Relaxed structures from a DFT study of SiF3N(CH3)2 adsorbed on Si-terminated HfSi(210) (axes b < c < a)

They can include metastable forms and reference structures, such as a clean host or a free molecule. Learned potentials proposed many of the starting structures, and made any amorphous part.

A slab (C2F3H6Hf24NSi25), relaxed in rev-vdW-DF2 with the first 20 atoms held:
61
Lattice="11.48 0 0 -4.7718 9.3161 0 0 0 22.5" pbc="T T F"
Si 0.788 1.233 6
Si 4.815 4.577 6
Si -1.598 5.891 6
Si 2.429 9.235 6
Hf 9.566 1.217 6.156
Hf 3.223 2.393 6.156
Hf 7.18 5.875 6.156
Hf 0.837 7.051 6.156
Hf 6.514 2.595 6.669
Hf 0.172 3.771 6.669
Hf 4.129 7.253 6.669
Hf -2.214 8.428 6.669
Si 4.923 0.411 6.825
Si 8.95 3.754 6.825
Si 2.537 5.069 6.825
Si 6.564 8.412 6.825
Si 2.329 3.303 8.543
Si 7.395 4.618 8.543
Si -0.057 7.961 8.543
Si 5.009 9.276 8.543
Hf 4.687 4.618 8.75
Hf 0.737 1.111 8.761
Hf -1.648 5.767 8.76
Hf 2.302 9.271 8.761
Hf 4.03 1.344 9.242
Hf 9.178 2.485 9.249
Hf 1.646 5.997 9.235
Hf 6.787 7.138 9.241
Si 0.075 3.76 9.346
Si -2.311 8.419 9.347
Si 6.454 2.534 9.357
Si 4.066 7.18 9.397
Hf 2.233 3.341 11.172
Hf 7.37 4.535 11.205
Hf -0.146 8.002 11.177
Hf 4.976 9.203 11.182
Si 4.941 3.335 11.32
Si -0.149 2.08 11.357
Si -2.528 6.744 11.352
Si 2.568 7.982 11.353
Hf 1.601 0.103 11.619
Hf 6.742 1.245 11.617
Hf -0.803 4.745 11.619
Hf 4.365 5.902 11.791
Si 1.574 5.859 12.027
Si 6.662 7.246 12.004
Si 3.999 1.202 12.061
Si 9.041 2.539 12.064
F 6.993 4.508 14.15
H 2.668 4.499 14.327
N 4.434 5.676 14.291
H 4.172 3.547 14.367
H 2.726 6.913 14.515
H 4.277 7.799 14.524
C 3.683 4.455 14.747
Si 6.081 5.571 14.904
C 3.767 6.891 14.87
F 6.788 6.977 15.073
H 3.628 4.419 15.847
H 3.771 6.857 15.974
F 5.989 5.004 16.392

A slab (C2F3H6Hf24NSi25), relaxed in rev-vdW-DF2 with the first 20 atoms held:
61
Lattice="11.48 0 0 -4.7718 9.3161 0 0 0 22.5" pbc="T T F"
Si 0.788 1.233 6
Si 4.815 4.577 6
Si -1.598 5.891 6
Si 2.429 9.235 6
Hf 9.566 1.217 6.156
Hf 3.223 2.393 6.156
Hf 7.18 5.875 6.156
Hf 0.837 7.051 6.156
Hf 6.514 2.595 6.669
Hf 0.172 3.771 6.669
Hf 4.129 7.253 6.669
Hf -2.214 8.428 6.669
Si 4.923 0.411 6.825
Si 8.95 3.754 6.825
Si 2.537 5.069 6.825
Si 6.564 8.412 6.825
Si 2.329 3.303 8.543
Si 7.395 4.618 8.543
Si -0.057 7.961 8.543
Si 5.009 9.276 8.543
Hf 2.301 9.276 8.75
Hf 0.737 1.109 8.76
Hf 4.687 4.613 8.761
Hf -1.649 5.769 8.761
Hf 4.032 1.339 9.235
Hf 9.173 2.48 9.24
Hf 1.644 6.002 9.242
Hf 6.792 7.143 9.249
Si 0.075 3.761 9.347
Si -2.311 8.418 9.346
Si 6.452 2.522 9.397
Si 4.068 7.192 9.357
Hf 2.24 3.344 11.177
Hf 7.362 4.545 11.182
Hf -0.153 7.999 11.172
Hf 4.984 9.194 11.205
Si 2.555 7.993 11.319
Si -0.142 2.085 11.352
Si 4.954 3.324 11.353
Si -2.534 6.739 11.357
Hf 1.583 0.087 11.619
Hf -0.784 4.761 11.619
Hf 4.356 5.903 11.617
Hf 6.752 1.244 11.791
Si 3.96 1.201 12.027
Si 9.048 2.589 12.004
Si 1.614 5.86 12.06
Si 6.655 7.197 12.064
F 4.611 9.168 14.15
N 6.823 1.011 14.291
H 0.291 9.142 14.324
H 1.8 8.198 14.36
H 5.108 2.239 14.521
H 6.654 3.133 14.527
C 1.306 9.102 14.743
Si 8.47 0.913 14.905
C 6.15 2.222 14.873
F 9.171 2.322 15.071
H 1.252 9.062 15.843
H 6.157 2.186 15.976
F 8.381 0.346 16.393

A slab (C2F3H6Hf24NSi25), relaxed in rev-vdW-DF2 with the first 20 atoms held:
61
Lattice="11.48 0 0 -4.7718 9.3161 0 0 0 22.5" pbc="T T F"
Si 0.788 1.233 6
Si 4.815 4.577 6
Si -1.598 5.891 6
Si 2.429 9.235 6
Hf 9.566 1.217 6.156
Hf 3.223 2.393 6.156
Hf 7.18 5.875 6.156
Hf 0.837 7.051 6.156
Hf 6.514 2.595 6.669
Hf 0.172 3.771 6.669
Hf 4.129 7.253 6.669
Hf -2.214 8.428 6.669
Si 4.923 0.411 6.825
Si 8.95 3.754 6.825
Si 2.537 5.069 6.825
Si 6.564 8.412 6.825
Si 2.329 3.303 8.543
Si 7.395 4.618 8.543
Si -0.057 7.961 8.543
Si 5.009 9.276 8.543
Hf 2.302 9.269 8.749
Hf 0.738 1.111 8.773
Hf 4.687 4.609 8.752
Hf -1.645 5.764 8.767
Hf 4.028 1.337 9.245
Hf 9.184 2.485 9.24
Hf 1.64 5.995 9.232
Hf 6.797 7.141 9.248
Si 6.452 2.523 9.349
Si 4.069 7.181 9.348
Si 0.075 3.767 9.4
Si -2.303 8.416 9.356
Hf 2.249 3.322 11.182
Hf 7.37 4.522 11.177
Hf -0.136 7.989 11.184
Hf 4.995 9.181 11.183
Si -2.53 6.724 11.33
Si 2.577 7.976 11.34
Si -0.141 2.08 11.368
Si 4.955 3.317 11.359
Hf 1.597 0.085 11.633
Hf 6.737 1.233 11.61
Hf 4.37 5.896 11.611
Hf -0.808 4.763 11.806
Si 9.031 2.51 12.021
Si 1.644 5.836 12.011
Si 3.996 1.188 12.067
Si 6.66 7.195 12.059
N -1.099 5.052 14.33
F 0.178 7.588 14.331
H 8.235 5.023 14.357
H -0.05 3.212 14.474
H 9.02 3.443 14.603
H 0.981 4.655 14.659
F -2.378 7.462 14.706
C 9.074 4.511 14.847
C 0.006 4.219 14.914
Si -1.003 6.708 14.91
H 9.004 4.635 15.943
H -0.097 4.143 16.009
F -0.751 6.652 16.482

A slab (C2F3H6Hf24NSi25), relaxed in rev-vdW-DF2 with the first 20 atoms held:
61
Lattice="11.48 0 0 -4.7718 9.3161 0 0 0 22.5" pbc="T T F"
Si 0.788 1.233 6
Si 4.815 4.577 6
Si -1.598 5.891 6
Si 2.429 9.235 6
Hf 9.566 1.217 6.156
Hf 3.223 2.393 6.156
Hf 7.18 5.875 6.156
Hf 0.837 7.051 6.156
Hf 6.514 2.595 6.669
Hf 0.172 3.771 6.669
Hf 4.129 7.253 6.669
Hf -2.214 8.428 6.669
Si 4.923 0.411 6.825
Si 8.95 3.754 6.825
Si 2.537 5.069 6.825
Si 6.564 8.412 6.825
Si 2.329 3.303 8.543
Si 7.395 4.618 8.543
Si -0.057 7.961 8.543
Si 5.009 9.276 8.543
Hf 0.737 1.112 8.762
Hf 4.685 4.617 8.751
Hf -1.647 5.768 8.758
Hf 2.301 9.269 8.762
Hf 4.029 1.345 9.239
Hf 1.649 5.998 9.23
Hf 6.787 7.141 9.243
Hf 9.178 2.487 9.257
Si 0.078 3.76 9.349
Si -2.311 8.42 9.345
Si 6.453 2.531 9.351
Si 4.069 7.179 9.4
Hf 2.229 3.341 11.196
Hf 7.368 4.535 11.18
Hf -0.151 8.003 11.173
Hf 4.976 9.199 11.188
Si 4.938 3.333 11.32
Si -2.535 6.743 11.343
Si -0.154 2.08 11.365
Si 2.563 7.988 11.358
Hf 1.593 0.095 11.618
Hf 6.736 1.248 11.616
Hf -0.815 4.744 11.615
Hf 4.335 5.893 11.799
Si 3.997 1.193 12.05
Si 1.557 5.874 12.005
Si 6.663 7.224 12.022
Si 9.027 2.549 12.076
F 2.485 3.496 14.195
H 5.47 3.815 14.346
H 6.436 5.313 14.303
N 4.338 5.634 14.292
H 3.591 7.628 14.536
H 5.369 7.467 14.585
C 5.54 4.842 14.731
Si 2.89 4.85 14.921
C 4.421 7.008 14.9
F 1.674 5.848 15.091
H 5.617 4.826 15.83
H 4.394 6.956 16.002
F 3.229 4.392 16.411
